Relaxed surfaces of MoMg2O4 (Fd-3m)

Miller indices refer to the conventional cell with roughly a = 8.6 Å. A slab's termination, or an adsorbate's site, needn't be the most stable one. Unless it was free, the lattice is the bulk crystal's, which may come from another functional.

A (110) slab (16 Mg, 8 Mo and 32 O atoms), relaxed in r2SCAN:
56
Lattice="6.0263 0 0 0 8.5225 0 0 0 26.7768" pbc="T T F"
O 3.013 1.969 7.459
O 3.013 6.602 7.523
Mg 3.013 8.503 7.523
Mo 3.013 3.144 8.791
O 1.565 4.266 8.932
O 4.461 4.266 8.932
Mg 1.673 6.301 8.892
Mg 4.353 6.301 8.892
O 1.592 8.423 8.912
O 4.434 8.423 8.912
Mo 0 0.829 9.319
O 0 6.311 10.104
Mg 0 4.259 10.286
O 3.013 2.094 10.417
O 3.013 6.451 10.44
O 0 2.278 10.54
Mg 3.013 8.493 10.451
Mo 0 7.467 11.697
O 1.549 0.098 11.92
O 4.477 0.098 11.92
Mg 1.51 2.202 11.936
Mg 4.517 2.202 11.936
O 1.4 4.261 11.859
O 4.627 4.261 11.859
Mo 3.013 5.275 11.995
O 0 2.267 13.33
Mg 3.013 0.067 13.42
O 3.013 2.173 13.372
Mg 0 4.328 13.356
O 0 6.434 13.405
O 3.013 6.528 13.447
Mo 0 1.014 14.782
Mg 1.503 6.464 14.84
Mg 4.523 6.464 14.84
O 1.614 0 14.919
O 4.413 0 14.919
O 1.464 4.359 14.857
O 4.562 4.359 14.857
Mo 3.013 3.206 15.08
O 3.013 6.54 16.237
O 0 2.191 16.337
Mg 0 4.232 16.325
O 0 6.356 16.36
Mg 3.013 8.521 16.491
O 3.013 2.051 16.673
Mo 3.013 5.091 17.458
O 1.448 0.005 17.845
O 4.578 0.005 17.845
Mg 1.34 2.04 17.885
Mg 4.686 2.04 17.885
O 1.421 4.162 17.865
O 4.605 4.162 17.865
Mo 0 7.405 17.985
O 0 2.342 19.254
Mg 0 4.243 19.254
O 0 6.232 19.318

A (110) slab (16 Mg, 8 Mo and 32 O atoms), relaxed in r2SCAN:
56
Lattice="6.0263 0 0 0 8.5225 0 0 0 26.6326" pbc="T T F"
Mg 3.013 0.389 7.389
O 1.641 1.649 7.742
O 4.385 1.649 7.742
O 0 7.658 8.387
Mo 0 1.011 8.531
O 3.013 7.409 8.459
Mo 3.013 3.063 8.737
O 1.583 4.269 8.885
O 4.444 4.269 8.885
Mg 1.516 6.256 9.086
Mg 4.51 6.256 9.086
Mg 0 3.983 10.241
O 3.013 1.715 10.256
O 0 1.932 10.261
O 0 6.017 10.406
Mg 3.013 8.218 10.386
O 3.013 6.198 10.575
Mg 1.481 1.812 11.713
Mg 4.546 1.812 11.713
O 1.553 8.29 11.746
O 4.473 8.29 11.746
O 1.399 3.851 11.848
O 4.627 3.851 11.848
Mo 3.013 4.857 11.915
Mo 0 7.16 11.969
O 3.013 1.746 13.151
O 0 1.85 13.213
Mg 3.013 8.167 13.286
Mg 0 3.906 13.353
O 3.013 6.111 13.427
O 0 6.008 13.488
Mo 0 0.596 14.723
Mo 3.013 2.898 14.671
O 1.614 8.112 14.792
O 4.412 8.112 14.792
O 1.46 4.028 14.893
O 4.566 4.028 14.893
Mg 1.532 6.073 14.926
Mg 4.494 6.073 14.926
O 0 1.936 16.065
O 3.013 1.755 16.234
Mg 0 3.956 16.253
O 0 5.976 16.384
O 3.013 6.193 16.378
Mg 3.013 8.244 16.398
Mg 1.497 1.994 17.553
Mg 4.53 1.994 17.553
O 1.431 0.007 17.755
O 4.595 0.007 17.755
Mo 0 7.324 17.902
Mo 3.013 5.272 18.108
O 0 3.147 18.181
O 3.013 3.397 18.252
O 1.372 5.909 18.898
O 4.654 5.909 18.898
Mg 0 4.65 19.25

A (311) slab (32 Mg, 16 Mo and 64 O atoms), relaxed in r2SCAN with the first 46 atoms held:
112
Lattice="10.4379 0 0 -3.4793 11.5395 0 0 0 24.2622" pbc="T T F"
Mo 6.089 3.409 10.227
Mo 4.349 9.179 10.227
Mg 0 0 10.548
Mg 5.219 0 10.548
Mg -0.87 2.885 10.548
Mg -1.74 5.77 10.548
Mg 3.479 5.77 10.548
Mg -2.609 8.655 10.548
Mo 2.609 2.36 10.869
Mo 0.87 8.13 10.869
O -0.042 4.708 11.114
O -1.781 10.478 11.114
O 0.787 1.811 11.206
O 6.089 1.761 11.237
O 5.177 4.783 11.237
O 4.349 7.53 11.237
O -0.953 7.58 11.206
O 3.438 10.553 11.237
Mg 7.828 0.787 11.833
Mg 6.089 6.557 11.833
O 8.74 2.56 12.429
O 7.828 5.583 12.429
O 7 8.33 12.429
O 6.089 11.353 12.429
O 2.693 5.533 12.46
O 0.953 11.302 12.46
O 3.521 2.635 12.552
O 1.781 8.405 12.552
Mo 0.87 4.983 12.797
Mo -0.87 10.753 12.797
Mg 0 1.574 13.118
Mg 5.219 1.574 13.118
Mg 4.349 4.458 13.118
Mg -1.74 7.343 13.118
Mg 3.479 7.343 13.118
Mg 2.609 10.228 13.118
Mo 7.828 3.934 13.439
Mo 6.089 9.704 13.439
O 6.917 0.512 13.683
O 5.177 6.282 13.683
O 1.698 0.587 13.806
O 0.87 3.334 13.806
O 6.005 3.384 13.776
O -0.042 6.357 13.806
O -0.87 9.104 13.806
O 4.266 9.154 13.776
O 2.795 2.417 7.262
O 1.056 8.186 7.262
O 7.95 2.325 7.361
O 7.041 5.344 7.361
O 6.211 8.095 7.361
O 5.301 11.113 7.361
O 2.056 5.341 7.591
O 0.316 11.111 7.591
Mo 1.132 1.915 7.935
Mo -0.608 7.685 7.935
Mg 4.299 1.346 8
Mg 3.457 4.14 8
Mg 8.626 4.175 8.002
Mg 2.559 7.116 8
Mg 1.717 9.91 8
Mg 6.886 9.945 8.002
Mo 7.955 0.825 8.248
Mo 6.215 6.595 8.248
O 0.833 0.127 8.615
O 6.253 0.313 8.564
O 5.155 3.129 8.62
O -0.106 3.24 8.614
O -0.907 5.897 8.615
O 4.513 6.082 8.564
O 3.416 8.899 8.62
O -1.846 9.01 8.614
Mg 0.92 4.999 9.153
Mg -0.82 10.768 9.153
O 3.561 1.004 9.918
O 8.725 1.057 9.918
O 2.651 4.016 9.918
O 7.922 3.962 9.893
O 1.821 6.773 9.918
O 6.986 6.827 9.919
O 6.182 9.731 9.893
O 0.912 9.786 9.918
Mg 2.596 2.357 14.498
Mg 0.857 8.126 14.498
O 4.387 1.418 15.05
O 3.571 4.127 15.05
O 2.647 7.188 15.05
O 1.832 9.897 15.05
O 9.491 1.293 15.173
O 8.77 4.222 15.17
O 7.751 7.062 15.173
O 7.031 9.992 15.17
Mo 7.634 0.727 15.465
Mo 5.895 6.497 15.465
Mg 0.957 0.333 15.656
Mg 0.11 3.139 15.656
Mg 5.185 3.135 15.7
Mg -0.783 6.102 15.656
Mg -1.63 8.909 15.656
Mg 3.445 8.905 15.7
Mo 2.315 5.418 15.769
Mo 0.575 11.188 15.769
O 1.582 2.052 16.151
O -0.158 7.822 16.151
O 0.629 4.911 16.447
O -1.111 10.681 16.448
O 6.873 2.174 16.459
O 6.056 4.871 16.459
O 5.133 7.944 16.459
O 4.317 10.64 16.459
Mg 7.636 3.877 16.66
Mg 5.897 9.646 16.66

A (100) slab (16 Mg, 8 Mo and 32 O atoms, net moment 4 μB), relaxed in r2SCAN:
56
Lattice="6.0263 0 0 0 6.0263 0 0 0 31.727" pbc="T T F"
O 5.091 1.324 7.18
O 4.408 4.737 7.153
Mg 4.599 3.009 7.922
Mo 4.74 0.007 8.324
O 0.186 3.05 9.243
O 3.138 2.977 9.219
O 0.305 6.025 9.389
O 3.138 6.021 9.379
Mg 1.755 1.574 9.474
Mg 1.786 4.434 9.477
Mo 5.029 3.019 10.793
O 1.692 1.405 11.484
O 1.699 4.623 11.484
Mg 3.176 0.005 11.596
Mg 0.2 6.026 11.625
O 4.684 1.359 11.651
O 4.681 4.671 11.658
Mo 1.501 3.015 12.568
O 0.082 0.001 13.69
O 3.213 0.003 13.666
Mg 4.621 1.507 13.746
O 3.172 3.014 13.719
Mg 4.619 4.523 13.749
O 0.034 3.015 13.813
Mo 1.661 0.003 14.811
O 4.604 1.579 15.804
Mg 3.09 3.015 15.811
O 4.603 4.452 15.805
O 1.591 1.579 15.923
Mg 0.077 3.015 15.916
O 1.59 4.452 15.922
Mo 4.674 0.003 16.916
O 3.047 3.015 17.914
O 3.095 0.001 18.037
Mg 1.607 1.507 17.981
O 0.159 3.014 18.008
Mg 1.606 4.523 17.978
O 0.2 0.003 18.061
Mo 4.514 3.015 19.159
Mg 0.163 0.005 20.131
O 1.671 1.359 20.076
O 1.668 4.671 20.069
Mg 3.213 6.026 20.102
O 4.705 1.405 20.243
O 4.713 4.623 20.243
Mo 2.016 3.019 20.934
Mg 4.8 4.434 22.25
Mg 4.768 1.574 22.253
O 0.125 6.021 22.348
O 3.319 6.025 22.337
O 0.125 2.977 22.508
O 3.199 3.05 22.484
Mo 1.727 0.007 23.403
Mg 1.586 3.009 23.805
O 2.078 1.324 24.547
O 1.394 4.737 24.574

A (310) slab (32 Mg, 16 Mo and 64 O atoms), relaxed in r2SCAN:
112
Lattice="8.5225 0 0 0 13.4752 0 0 0 25.4247" pbc="T T F"
O 0.096 4.873 7.131
O 8.518 11.535 7.269
Mg 1.932 4.992 7.515
O 2.041 6.811 7.928
Mg 8.457 6.786 8.031
Mg 0.018 13.464 8.039
O 6.517 -0.001 8.193
O 1.914 0.109 8.212
Mo 7.653 3.645 8.236
O 6.565 6.84 8.184
Mo 0.693 10.458 8.436
O 0.038 2.02 8.654
O 8.452 8.744 8.721
O 4.336 8.889 8.655
Mg 2.174 1.892 8.791
O 4.229 2.033 8.752
Mg 6.315 8.629 8.795
O 2.267 3.917 9.06
Mo 5.344 0.694 9.297
Mo 3.208 7.54 9.274
O 6.197 4.073 9.413
O 6.281 10.618 9.438
Mg 4.27 10.719 9.411
Mg 4.224 3.939 9.486
O 2.255 10.812 9.46
Mg 6.278 6.078 9.933
O 4.152 5.942 9.97
O 4.291 12.723 9.965
Mg 2.193 12.854 9.983
O 0.035 6.068 10.059
O 0.006 12.939 10.164
Mo 7.594 11.358 10.436
Mo 1.145 4.628 10.636
Mg 0.019 1.409 10.718
O 6.407 1.406 10.716
Mg 0.031 8.063 10.722
O 2.103 1.407 10.755
O 6.445 8.009 10.793
O 2.108 8.14 10.777
O 8.449 3.344 11.39
O 4.235 3.411 11.393
Mg 6.348 3.384 11.379
O 0.086 10.07 11.434
O 4.233 10.168 11.359
Mg 2.196 10.114 11.466
O 6.268 5.34 11.904
O 2.257 12.136 11.927
Mg 4.21 5.395 12.001
Mg 4.351 12.115 12
O 6.446 12.107 12.004
O 2.136 5.396 12.104
Mo 3.208 1.988 12.239
Mo 5.299 8.781 12.158
O 4.386 0.559 12.724
Mg 6.434 0.622 12.69
O 8.466 0.799 12.692
O 4.204 7.287 12.733
O 0.125 7.526 12.702
Mg 2.173 7.464 12.736
Mo 7.469 6.098 13.186
O 6.397 2.689 13.322
Mo 1.038 12.78 13.268
Mg 8.471 2.69 13.425
Mg 0.089 9.446 13.425
O 2.185 9.454 13.422
O 2.007 2.746 13.522
O 6.518 9.425 13.499
Mg 2.087 4.701 14.046
O 4.187 4.742 14.036
O 8.497 4.675 14.032
Mg 6.457 11.447 13.96
O 4.347 11.49 13.991
O 8.494 11.393 14.067
O 2.184 0.077 14.633
O 6.37 13.421 14.649
Mg 4.292 0.023 14.704
O 2.146 6.679 14.71
Mg 4.281 6.676 14.708
O 6.364 6.679 14.671
Mo 5.406 3.457 14.79
Mo 3.333 10.203 14.99
O 4.267 8.621 15.261
O 4.297 2.017 15.366
Mg 6.455 8.707 15.443
Mg 2.017 2.007 15.492
O 8.414 2.143 15.456
O 0.029 8.837 15.461
Mg 8.485 4.146 15.94
O 1.935 4.013 16.012
O 6.516 10.748 15.966
Mg 0.009 10.842 16.015
O 2.02 10.943 15.988
Mo 1.083 7.391 16.129
Mo 7.469 0.545 16.152
O 6.528 4.169 16.366
Mg 6.435 6.194 16.635
Mg 2.054 12.932 16.631
O 8.491 6.052 16.674
O 4.19 12.817 16.705
O 4.299 6.065 16.772
O 0.075 12.672 16.77
Mo 4.954 11.103 16.99
O 2.304 1.245 17.242
Mo 3.392 4.44 17.189
O 6.175 7.977 17.213
O 2.256 8.087 17.232
Mg 4.196 1.3 17.395
Mg 4.28 8.097 17.387
O 6.302 1.274 17.498
Mg 6.194 3.094 17.911
O 4.257 10.025 18.157
O 4.357 3.213 18.295
